Relaxed crystal structures

Sn2SbAs (R-3m), relaxed in r2SCAN:
{"group": "R-3m", "cell": {"a": 4.201, "c": 20.646}, "sites": [["As", "3a", 0, 0, 0], ["Sb", "3b", 0, 0, 0.5], ["Sn", "6c", 0, 0, 0.2553]]}

Sn2SbAs (R-3m), relaxed in PBEsol:
{"group": "R-3m", "cell": {"a": 4.162, "c": 20.575}, "sites": [["As", "3a", 0, 0, 0], ["Sb", "3b", 0, 0, 0.5], ["Sn", "6c", 0, 0, 0.2557]]}

PbSn3As4 (Cmmm), relaxed in r2SCAN:
{"group": "Cmmm", "cell": {"a": 8.219, "b": 11.589, "c": 4.094}, "sites": [["As", "4g", 0.2625, 0, 0], ["As", "4j", 0, 0.2562, 0.5], ["Sn", "2c", 0.5, 0, 0.5], ["Sn", "4e", 0.25, 0.25, 0], ["Pb", "2d", 0, 0, 0.5]]}

HfZrAs2 (R-3m), relaxed in r2SCAN:
{"group": "R-3m", "cell": {"a": 3.836, "c": 18.846}, "sites": [["Hf", "3a", 0, 0, 0], ["Zr", "3b", 0, 0, 0.5], ["As", "6c", 0, 0, 0.2516]]}

Sn5SbAs4 (R-3m), relaxed in r2SCAN:
{"group": "R-3m", "cell": {"a": 4.099, "c": 51.135}, "sites": [["Sb", "3a", 0, 0, 0], ["Sn", "6c", 0, 0, 0.296], ["As", "6c", 0, 0, 0.4018], ["Sn", "6c", 0, 0, 0.1022], ["As", "6c", 0, 0, 0.1995], ["Sn", "3b", 0, 0, 0.5]]}

TlSnAs2 (R-3m), relaxed in r2SCAN:
{"group": "R-3m", "cell": {"a": 4.058, "c": 20.611}, "sites": [["Tl", "3a", 0, 0, 0], ["Sn", "3b", 0, 0, 0.5], ["As", "6c", 0, 0, 0.2421]]}

RhIrAs (F-43m), relaxed in r2SCAN:
{"group": "F-43m", "cell": {"a": 5.709}, "sites": [["As", "4a", 0, 0, 0], ["Rh", "4c", 0.25, 0.25, 0.25], ["Ir", "4d", 0.75, 0.75, 0.75]]}

CoGaAs (F-43m), relaxed in r2SCAN:
{"group": "F-43m", "cell": {"a": 5.611}, "sites": [["As", "4a", 0, 0, 0], ["Ga", "4b", 0.5, 0.5, 0.5], ["Co", "4c", 0.25, 0.25, 0.25]]}
